Relaxed structures: Pm-3m Na3OCl(110) on I-42d CuInS2(110)

3 cells of Na3OCl(110) on 2 of CuInS2(110), with [1-11] along [1-10]; the film is strained by +2.2% and +1.2% in the plane and −1.0% along its normal. The learned potential PET-MAD placed the film on the substrate, for up to three pairs of terminations. DFT then relaxed up to 6 Å on each side of the interface, with the rest of the substrate held and the rest of the film rigid, and the same atoms of each slab alone.

The interface (18 Cl, 24 Cu, 24 In, 54 Na, 18 O and 48 S atoms), relaxed in r2SCAN+rVV10:
186
Lattice="4.4591 6.3681 0 -9.0945 6.3681 0 0 0 56" pbc="T T F"
S 1.046 3.769 7.455
S -1.272 10.137 7.455
S -1.075 0.843 7.578
S -3.393 7.211 7.578
In -5.427 5.997 8.187
In 1.35 5.997 8.187
Cu -0.854 2.984 8.255
Cu -3.172 9.352 8.255
Cu -4.719 3.312 9.437
Cu 2.058 3.312 9.437
S -2.435 3.916 9.524
S -4.753 10.284 9.524
In -9.027 6.399 9.604
In -2.251 6.399 9.604
S -6.765 7.344 9.744
S 0.012 7.344 9.744
S -5.639 4.064 11.429
S 1.138 4.064 11.429
In -1.183 3.179 11.538
Cu -5.688 6.367 11.538
Cu 1.089 6.367 11.538
In -3.501 9.547 11.538
S -3.504 7.072 11.663
S 3.273 7.072 11.663
S -6.908 7.072 13.375
S -0.131 7.072 13.375
Cu 0 0 13.488
In -4.547 3.184 13.488
In 2.229 3.184 13.488
Cu -2.318 6.368 13.488
S -2.231 4.072 13.601
S -4.549 10.441 13.601
S -1.072 0.888 15.319
S -3.39 7.256 15.319
Cu -1.159 3.184 15.432
In -5.706 6.368 15.432
In 1.071 6.368 15.432
Cu -3.477 9.552 15.432
S 1.028 3.888 15.544
S -1.29 10.256 15.544
S -2.36 3.888 17.262
S -4.678 10.256 17.262
In 0 0 17.375
Cu -4.547 3.184 17.375
Cu 2.23 3.184 17.375
In -2.318 6.368 17.375
S -6.778 7.256 17.488
S -0.001 7.257 17.488
S -5.619 4.072 19.206
S 1.157 4.073 19.206
In -1.159 3.184 19.319
Cu -5.706 6.368 19.319
Cu 1.071 6.368 19.319
In -3.477 9.552 19.319
S -3.519 7.072 19.431
S 3.257 7.072 19.431
S -6.908 7.072 21.149
S -0.131 7.072 21.149
Cu 0 0 21.262
In -4.547 3.184 21.262
In 2.23 3.184 21.262
Cu -2.318 6.368 21.262
S -2.231 4.072 21.375
S -4.549 10.441 21.375
S -1.072 0.888 23.093
S -3.39 7.256 23.093
Cu -1.159 3.184 23.206
In -5.706 6.368 23.206
In 1.071 6.368 23.206
Cu -3.477 9.552 23.206
S 1.028 3.888 23.318
S -1.29 10.256 23.318
S -2.348 3.872 25.023
S -4.728 10.267 24.973
In -2.305 6.34 25.124
In 4.446 6.373 25.147
Cu -4.536 3.198 25.162
Cu 2.19 3.176 25.18
S -6.791 7.254 25.27
S -0.004 7.268 25.262
In -3.408 9.565 26.927
S -5.571 4.094 27.017
S 1.19 4.069 27.043
In -1.14 3.231 27.101
Cu 0.956 6.355 27.144
S -3.592 7.096 27.148
Cu -5.871 6.396 27.196
S 3.198 7.111 27.2
Cu -1.944 6.259 28.384
Cu -8.609 6.379 28.354
S -4.369 10.564 28.944
S -2.359 4.115 29.06
S -0.007 7 29.108
In -0.239 9.422 29.135
In -6.66 9.621 29.099
S -6.747 7.176 29.177
Na -4.523 5.945 30.089
Na 2.485 6.226 30.367
O 1.928 4.036 30.89
Na -0.292 4.609 30.865
O -5.177 3.862 30.97
Na -2.954 9.813 31.081
Na 0.849 2.061 31.512
Na -3.157 2.931 31.797
O -1.038 2.926 32.191
Cl -3.64 7.326 32.164
Cl -3.853 12.117 32.323
Cl 0.81 6.642 32.573
Na -5.64 5.02 33.049
Na 2.747 4.762 33.213
Na -1.194 1.319 33.674
Na -1.41 7.646 33.734
Na -0.837 4.412 33.751
Na -5.564 7.932 33.948
Cl 1.266 2.853 35.098
Na -8.073 5.823 35.057
O -5.758 6.039 35.081
O -1.292 6.006 35.226
O 3.199 6.019 35.172
Cl -3.586 2.881 35.28
Na -3.523 5.873 35.273
Na 0.973 6.229 35.32
Cl -3.502 9.183 35.356
Na -1.25 1.233 36.744
Na -5.797 4.417 36.745
Na -1.279 4.417 36.745
Na -5.826 7.601 36.744
Na -1.308 7.601 36.744
Na -5.856 10.785 36.745
Na -3.522 2.823 38.296
O -1.264 2.825 38.295
Na 0.996 2.823 38.296
Cl -8.07 6.008 38.296
Cl -3.552 6.008 38.296
Cl 0.966 6.008 38.296
O -5.84 9.193 38.295
Na -3.581 9.191 38.296
O -1.323 9.193 38.295
Na -1.25 1.233 39.847
Na -5.797 4.417 39.846
Na -1.279 4.417 39.846
Na -5.826 7.601 39.847
Na -1.308 7.601 39.847
Na -5.856 10.785 39.846
Cl -3.523 2.824 41.398
Cl 0.995 2.824 41.398
Na -8.069 6.007 41.398
O -5.811 6.009 41.398
Na -3.551 6.007 41.398
O -1.293 6.009 41.398
Na 0.967 6.007 41.398
O 3.225 6.009 41.398
Cl -3.582 9.192 41.398
Na -1.25 1.233 42.948
Na -5.797 4.417 42.949
Na -1.279 4.417 42.949
Na -5.826 7.601 42.948
Na -1.308 7.601 42.948
Na -5.856 10.785 42.949
Cl -8.071 5.995 44.434
Cl -3.553 5.995 44.434
Cl 0.965 5.995 44.434
Na -3.52 2.841 44.519
O -1.262 2.803 44.531
Na 0.998 2.841 44.519
O -5.839 9.171 44.531
Na -3.579 9.209 44.519
O -1.321 9.171 44.531
Na -1.253 0.929 45.759
Na -5.83 7.297 45.759
Na -1.312 7.297 45.759
Na -5.789 4.199 46.303
Na -1.271 4.199 46.303
Na -5.848 10.567 46.303
Cl -3.51 2.825 47.601
Cl 1.008 2.825 47.601
O -5.806 6.062 47.582
O -1.289 6.061 47.582
O 3.229 6.062 47.582
Cl -3.568 9.193 47.601
Na -8.062 5.731 47.701
Na -3.544 5.731 47.701
Na 0.974 5.731 47.701
Na -1.242 1.583 48.602
Na -5.818 7.951 48.602
Na -1.301 7.951 48.602

The strained slab of Pm-3m Na3OCl(110) alone (18 Cl, 54 Na and 18 O atoms), relaxed in r2SCAN+rVV10:
90
Lattice="4.4591 6.3681 0 -9.0945 6.3681 0 0 0 30.72" pbc="T T F"
Na -5.784 4.78 6.608
Na -1.268 4.784 6.606
Na 3.251 4.793 6.63
Na -3.51 2.578 7.51
Na 1.011 2.567 7.481
Na -3.572 8.938 7.489
O -1.248 2.894 7.625
Cl -8.05 6.034 7.582
Cl -3.535 6.026 7.586
Cl 0.978 6.033 7.602
O -5.832 9.261 7.629
O -1.317 9.259 7.627
Na -1.23 1.031 8.895
Na -5.818 7.391 8.892
Na -1.298 7.392 8.891
Na -1.258 4.125 9.45
Na -5.806 4.117 9.453
Na -5.865 10.483 9.459
Na -8.062 6.037 10.676
O -5.806 6.001 10.667
Na -3.545 6.036 10.673
O -1.287 6.005 10.671
O 3.23 6.001 10.669
Na 0.973 6.057 10.677
Cl -3.524 2.835 10.78
Cl 0.989 2.825 10.783
Cl -3.588 9.207 10.791
Na -1.244 1.25 12.256
Na -5.792 4.434 12.256
Na -1.274 4.434 12.256
Na -5.821 7.618 12.256
Na -1.303 7.618 12.256
Na -5.851 10.802 12.256
Na -3.517 2.84 13.807
O -1.259 2.842 13.807
Na 1.001 2.84 13.807
Cl -8.065 6.025 13.807
Cl -3.547 6.025 13.807
Cl 0.971 6.025 13.807
O -5.835 9.21 13.807
Na -3.576 9.208 13.807
O -1.317 9.21 13.807
Na -1.245 1.25 15.358
Na -5.792 4.434 15.358
Na -1.274 4.434 15.358
Na -5.821 7.618 15.358
Na -1.303 7.618 15.358
Na -5.85 10.802 15.358
Cl -3.518 2.841 16.909
Cl 1 2.841 16.909
Na -8.064 6.024 16.909
O -5.806 6.026 16.909
Na -3.546 6.024 16.909
O -1.288 6.026 16.909
Na 0.972 6.024 16.909
O 3.23 6.026 16.909
Cl -3.576 9.209 16.909
Na -1.244 1.25 18.46
Na -5.792 4.434 18.46
Na -1.274 4.434 18.46
Na -5.821 7.618 18.46
Na -1.303 7.618 18.46
Na -5.851 10.802 18.46
Cl -8.066 6.012 19.946
Cl -3.548 6.012 19.946
Cl 0.97 6.012 19.946
O -1.257 2.82 20.042
Na -3.515 2.858 20.03
Na 1.003 2.858 20.03
O -5.833 9.188 20.042
Na -3.574 9.226 20.03
O -1.316 9.188 20.042
Na -1.248 0.946 21.271
Na -5.825 7.314 21.271
Na -1.307 7.314 21.271
Na -5.784 4.216 21.814
Na -1.266 4.216 21.814
Na -5.842 10.584 21.814
Cl -3.504 2.842 23.112
Cl 1.014 2.842 23.112
O -5.801 6.078 23.093
O -1.284 6.078 23.093
O 3.234 6.078 23.093
Cl -3.563 9.21 23.112
Na -8.057 5.748 23.212
Na -3.539 5.748 23.212
Na 0.979 5.748 23.212
Na -1.237 1.6 24.113
Na -5.813 7.968 24.113
Na -1.295 7.968 24.113
